Relaxed structures from a DFT study of Zn on Sn's site in free-standing monolayer SnS (puckered)

They can include metastable forms and reference structures, such as a clean host or a free molecule. Learned potentials proposed many of the starting structures, and made any amorphous part.

A slab (S50Sn49Zn, charge +1, net moment 1 μB), relaxed in rev-vdW-DF2:
100
Lattice="20.2639 0 0 0 21.2164 0 0 0 19" pbc="T T F"
S 2.085 2.462 7.883
Sn 4.091 4.303 7.966
Sn 20.199 21.203 7.998
Sn 12.136 0.051 8.142
Sn 16.185 0.063 8.136
Sn 8.112 4.292 8.129
Sn 8.117 8.574 8.133
Sn 0.009 12.779 8.146
Sn 4.049 12.783 8.135
Sn 4.049 17.038 8.114
Sn 16.197 17.024 8.126
Sn 20.258 17.01 8.104
Sn 3.998 0.127 8.166
Sn 8.077 0.062 8.153
Sn 0.074 4.253 8.218
Sn 12.149 4.294 8.158
Sn 16.208 4.319 8.151
Sn 0.039 8.521 8.16
Sn 4.051 8.531 8.168
Sn 16.222 8.538 8.226
Sn 12.143 8.563 8.17
Sn 8.093 12.798 8.162
Sn 12.175 12.788 8.203
Sn 16.241 12.789 8.164
Sn 8.098 17.034 8.182
Sn 12.159 17.044 8.167
S 6.074 2.478 8.437
S 2.018 19.472 8.419
S 10.125 2.481 8.496
S 14.193 2.501 8.512
S 18.236 2.51 8.45
S 2.015 6.687 8.515
S 10.136 6.745 8.516
S 18.315 6.668 8.51
S 6.117 6.777 8.472
S 14.174 6.768 8.532
S 14.248 10.912 8.534
S 2.037 10.981 8.519
S 6.071 10.968 8.511
S 10.146 11.014 8.546
S 18.232 10.977 8.536
S 2.024 15.215 8.48
S 6.091 15.23 8.51
S 10.139 15.195 8.518
S 14.17 15.225 8.536
S 18.23 15.21 8.487
S 18.199 19.429 8.45
S 6.028 19.495 8.525
S 10.121 19.467 8.511
S 14.172 19.453 8.48
Zn 1.812 2.012 10.214
S 0.044 0.406 10.558
S 4.13 4.58 10.572
S 8.051 0.378 10.712
S 12.153 0.371 10.715
S 16.22 0.364 10.7
S 3.742 0.668 10.701
S 8.1 4.596 10.699
S 12.134 4.597 10.728
S 16.192 4.667 10.731
S 4.048 8.825 10.741
S 0.02 8.876 10.734
S 8.103 8.862 10.716
S 0.001 13.102 10.725
S 4.051 13.115 10.715
S 8.097 13.108 10.746
S 16.215 13.123 10.742
S 0.003 17.362 10.675
S 4.032 17.356 10.688
S 12.142 17.367 10.74
S 16.218 17.356 10.707
S 0.522 4.004 10.771
S 16.333 8.729 10.829
S 12.148 8.883 10.755
S 12.212 13.06 10.791
S 8.086 17.367 10.765
Sn 5.924 2.245 11.045
Sn 18.314 2.176 11.036
Sn 6.072 6.406 11.045
Sn 1.994 19.225 11.016
Sn 18.232 19.161 11.033
Sn 10.069 2.16 11.082
Sn 14.184 2.161 11.087
Sn 2.081 6.188 11.086
Sn 10.095 6.401 11.088
Sn 14.115 6.407 11.109
Sn 18.077 6.571 11.069
Sn 2.043 10.649 11.095
Sn 6.057 10.64 11.082
Sn 10.09 10.672 11.117
Sn 14.13 10.692 11.09
Sn 18.317 10.684 11.11
Sn 2.032 14.934 11.054
Sn 6.054 14.922 11.082
Sn 10.131 14.896 11.082
Sn 14.214 14.938 11.107
Sn 18.246 14.927 11.061
Sn 6.068 19.141 11.086
Sn 10.123 19.206 11.092
Sn 14.18 19.178 11.062

A slab (S50Sn49Zn), relaxed in rev-vdW-DF2:
100
Lattice="20.2639 0 0 0 21.2164 0 0 0 19" pbc="T T F"
Sn 4.078 4.328 7.936
Sn 20.238 4.327 7.933
Sn 4.111 0 7.983
Sn 20.208 0 7.981
S 2.026 2.571 8.007
Sn 8.11 4.289 8.019
Sn 16.205 4.289 8.016
Sn 4.057 8.546 8.041
Sn 20.261 8.545 8.038
Sn 12.158 0.045 8.063
Sn 8.121 0.063 8.061
Sn 16.195 0.06 8.057
Sn 12.157 4.295 8.058
Sn 8.111 8.55 8.08
Sn 12.157 8.539 8.083
Sn 16.205 8.55 8.075
Sn 4.057 12.778 8.08
Sn 8.114 12.785 8.104
Sn 12.158 12.79 8.122
Sn 16.203 12.784 8.101
Sn 20.26 12.778 8.078
Sn 4.057 17.003 8.06
Sn 8.115 17.018 8.096
Sn 12.158 17.041 8.115
Sn 16.201 17.018 8.093
Sn 20.26 17.004 8.059
S 18.236 2.49 8.35
S 6.078 2.49 8.355
S 10.13 2.492 8.423
S 14.185 2.49 8.421
S 2.028 6.749 8.379
S 10.132 6.739 8.44
S 14.183 6.74 8.438
S 6.092 6.761 8.421
S 18.225 6.76 8.417
S 2.027 10.986 8.448
S 2.027 19.463 8.382
S 6.087 19.459 8.443
S 18.23 19.458 8.439
S 6.089 10.991 8.464
S 10.145 10.99 8.489
S 14.172 10.988 8.486
S 18.228 10.99 8.461
S 2.027 15.22 8.451
S 6.091 15.217 8.468
S 10.131 15.237 8.502
S 14.185 15.238 8.5
S 18.226 15.218 8.465
S 10.133 19.466 8.459
S 14.182 19.466 8.457
Zn 2.026 1.617 10.069
S 0.027 4.554 10.518
S 4.026 4.554 10.521
S 8.073 0.397 10.618
S 12.158 0.385 10.628
S 16.243 0.395 10.613
S 0.092 0.469 10.561
S 3.96 0.467 10.564
S 8.085 4.598 10.589
S 12.16 4.609 10.624
S 16.231 4.599 10.585
S 0.001 8.843 10.611
S 4.051 8.844 10.614
S 16.212 8.848 10.648
S 0.002 13.102 10.647
S 4.049 13.102 10.649
S 0.001 17.351 10.621
S 4.051 17.351 10.623
S 8.106 8.849 10.653
S 12.158 8.834 10.659
S 8.108 13.103 10.676
S 12.159 13.117 10.694
S 16.209 13.102 10.672
S 8.09 17.376 10.668
S 12.159 17.379 10.681
S 16.226 17.377 10.664
Sn 6.011 2.247 10.935
Sn 18.305 2.247 10.931
Sn 2.026 6.327 10.94
Sn 10.106 2.175 10.997
Sn 14.212 2.174 10.994
Sn 6.018 6.362 10.978
Sn 10.118 6.394 11.002
Sn 14.199 6.396 11.001
Sn 18.297 6.363 10.974
Sn 2.026 10.627 11.013
Sn 6.07 10.632 11.028
Sn 14.19 10.63 11.048
Sn 18.246 10.631 11.025
Sn 2.026 14.899 11.023
Sn 6.073 14.891 11.037
Sn 18.243 14.891 11.034
Sn 6.086 19.135 11.012
Sn 18.23 19.137 11.009
Sn 2.026 19.153 10.966
Sn 10.133 19.186 11.031
Sn 14.185 19.186 11.03
Sn 10.127 10.631 11.051
Sn 10.132 14.897 11.067
Sn 14.187 14.898 11.065

A slab (S50Sn49Zn, charge -1, net moment 1 μB), relaxed in rev-vdW-DF2:
100
Lattice="20.2639 0 0 0 21.2164 0 0 0 19" pbc="T T F"
S 2.087 2.423 7.911
Sn 4.043 4.233 7.915
Sn 16.174 8.59 7.943
Sn 20.218 21.201 7.946
Sn 4.002 0.105 8.015
Sn 16.263 4.216 8.017
Sn 8.116 4.257 8.027
Sn 12.177 4.281 8.042
Sn 0.04 8.484 7.998
Sn 8.124 8.55 8.028
Sn 12.179 8.509 8.016
Sn 0.006 12.763 8.029
Sn 16.203 12.794 8.025
Sn 0.008 16.998 8.023
Sn 4.064 17.028 8.045
Sn 16.2 17.018 8.044
Sn 8.083 0.044 8.071
Sn 12.156 0.032 8.063
Sn 16.211 0.036 8.078
S 18.168 6.83 8.146
Sn 4.016 8.439 8.109
Sn 4.058 12.751 8.054
Sn 8.101 12.766 8.072
Sn 12.147 12.821 8.063
Sn 8.08 17.048 8.096
Sn 12.133 17.036 8.087
S 14.194 6.708 8.347
S 6.104 2.449 8.382
S 10.144 2.47 8.413
S 14.204 2.462 8.407
S 10.156 6.723 8.39
S 6.131 6.761 8.392
S 6.074 10.939 8.416
S 2.039 10.978 8.414
S 10.144 10.995 8.426
S 14.156 11.034 8.411
S 18.238 10.981 8.361
S 2.045 15.215 8.406
S 6.091 15.222 8.443
S 14.168 15.223 8.438
S 18.237 15.217 8.407
S 2.029 19.444 8.361
S 14.179 19.438 8.431
S 18.208 19.399 8.384
S 18.264 2.409 8.469
S 2 6.605 8.512
S 10.095 15.24 8.461
S 6.068 19.474 8.458
S 10.142 19.453 8.454
Sn 0.038 4.274 8.564
Zn 1.941 1.852 10.231
S 0.062 0.295 10.505
S 4.188 4.556 10.517
S 16.224 8.823 10.529
S 16.21 0.305 10.642
S 8.1 0.365 10.627
S 12.178 0.376 10.627
S 3.864 0.528 10.588
S 8.136 4.595 10.587
S 12.193 4.603 10.598
S 16.277 4.621 10.558
S 12.185 8.843 10.58
S 20.244 8.836 10.561
S 8.136 8.853 10.597
S 0.003 13.092 10.594
S 4.056 13.084 10.62
S 8.096 13.081 10.638
S 12.146 13.118 10.636
S 16.215 13.102 10.592
S 0.014 17.327 10.585
S 4.053 17.337 10.606
S 16.218 17.333 10.612
Sn 18.423 6.285 10.665
S 4.048 8.813 10.659
S 12.146 17.335 10.65
S 8.083 17.372 10.673
Sn 14.269 6.407 10.92
Sn 18.25 10.605 10.929
Sn 2.013 19.171 10.942
Sn 18.352 2.075 11.028
Sn 5.971 2.199 10.962
Sn 10.112 2.162 10.981
Sn 14.218 2.153 10.973
S 0.773 3.706 11.045
Sn 6.112 6.384 10.952
Sn 10.169 6.395 10.955
Sn 2.007 10.593 10.975
Sn 6.075 10.612 10.983
Sn 10.159 10.638 10.982
Sn 14.227 10.619 10.962
Sn 2.028 14.888 10.971
Sn 6.068 14.878 11.003
Sn 10.125 14.889 11.019
Sn 14.189 14.894 10.998
Sn 18.243 14.88 10.972
Sn 6.068 19.137 11.002
Sn 14.197 19.138 11.001
Sn 18.254 19.12 10.954
Sn 10.125 19.164 11.018
Sn 2.088 6.067 11.089

A slab (S50Sn49Zn, charge -2), relaxed in rev-vdW-DF2:
100
Lattice="20.2639 0 0 0 21.2164 0 0 0 19" pbc="T T F"
Sn 20.216 0.02 7.926
Sn 3.968 0.128 7.897
S 2.205 2.223 7.872
Sn 4.009 4.161 7.907
Sn 16.156 8.594 7.918
Sn 8.115 4.245 8.014
Sn 16.253 4.197 8.031
Sn 12.172 4.278 8.049
Sn 0.01 8.452 8.008
Sn 8.107 8.545 8.028
Sn 12.18 8.51 8.022
Sn 12.125 12.843 8.046
Sn 16.193 12.787 8.034
Sn 20.257 12.75 8.035
Sn 0.006 17.004 8.011
Sn 4.064 17.037 8.027
Sn 16.203 17.024 8.049
Sn 12.168 0.025 8.066
Sn 16.222 0.055 8.108
Sn 3.974 8.406 8.125
Sn 4.047 12.746 8.052
Sn 8.093 12.776 8.071
Sn 12.126 17.011 8.094
Sn 8.062 17.072 8.085
Sn 8.086 21.193 8.058
S 18.125 6.851 8.198
S 6.127 2.432 8.348
S 2.006 19.443 8.315
S 14.177 2.442 8.411
S 10.148 2.465 8.403
S 10.152 6.728 8.387
S 14.179 6.707 8.359
S 6.119 6.751 8.374
S 6.069 10.942 8.412
S 2.031 10.976 8.41
S 10.127 11.004 8.421
S 18.238 10.968 8.374
S 14.129 11.064 8.409
S 2.04 15.218 8.391
S 6.081 15.229 8.433
S 14.179 15.208 8.44
S 18.234 15.218 8.405
S 14.191 19.443 8.436
S 18.199 19.396 8.372
S 18.24 2.416 8.491
S 1.988 6.578 8.513
S 10.115 15.222 8.478
S 6.166 19.357 8.454
S 10.163 19.423 8.458
Sn 20.136 4.439 8.801
Zn 2.013 1.784 10.197
S 0.055 0.271 10.484
S 3.94 0.429 10.503
S 4.185 4.524 10.503
S 16.159 8.865 10.486
S 8.112 0.34 10.606
S 12.173 0.365 10.625
S 8.136 4.585 10.572
S 12.188 4.606 10.602
S 16.243 4.584 10.56
S 8.125 8.848 10.591
S 20.244 8.805 10.564
S 12.165 8.854 10.58
S 0 13.093 10.594
S 4.051 13.086 10.612
S 8.084 13.094 10.632
S 12.147 13.112 10.62
S 16.223 13.096 10.597
S 0.02 17.329 10.567
S 4.05 17.341 10.583
S 16.223 17.333 10.612
S 16.211 0.301 10.673
Sn 18.453 6.218 10.748
S 4.047 8.81 10.67
S 8.125 17.319 10.673
S 12.165 17.324 10.653
Sn 5.98 2.15 10.923
Sn 6.092 6.352 10.927
Sn 10.166 6.389 10.947
Sn 14.302 6.401 10.93
Sn 18.227 10.55 10.935
Sn 18.274 19.135 10.936
Sn 2.026 19.185 10.896
Sn 10.116 2.147 10.964
Sn 18.401 2.111 11.039
Sn 14.231 2.151 10.976
Sn 1.991 10.569 10.965
Sn 6.065 10.606 10.974
Sn 10.147 10.64 10.971
Sn 14.201 10.645 10.958
Sn 2.023 14.89 10.953
Sn 6.062 14.885 10.989
Sn 10.121 14.893 11.026
Sn 14.185 14.879 10.995
Sn 18.245 14.88 10.965
Sn 6.095 19.108 10.987
Sn 10.141 19.132 11.018
Sn 14.22 19.143 11.001
S 0.898 3.556 11.128
Sn 2.038 5.994 11.094
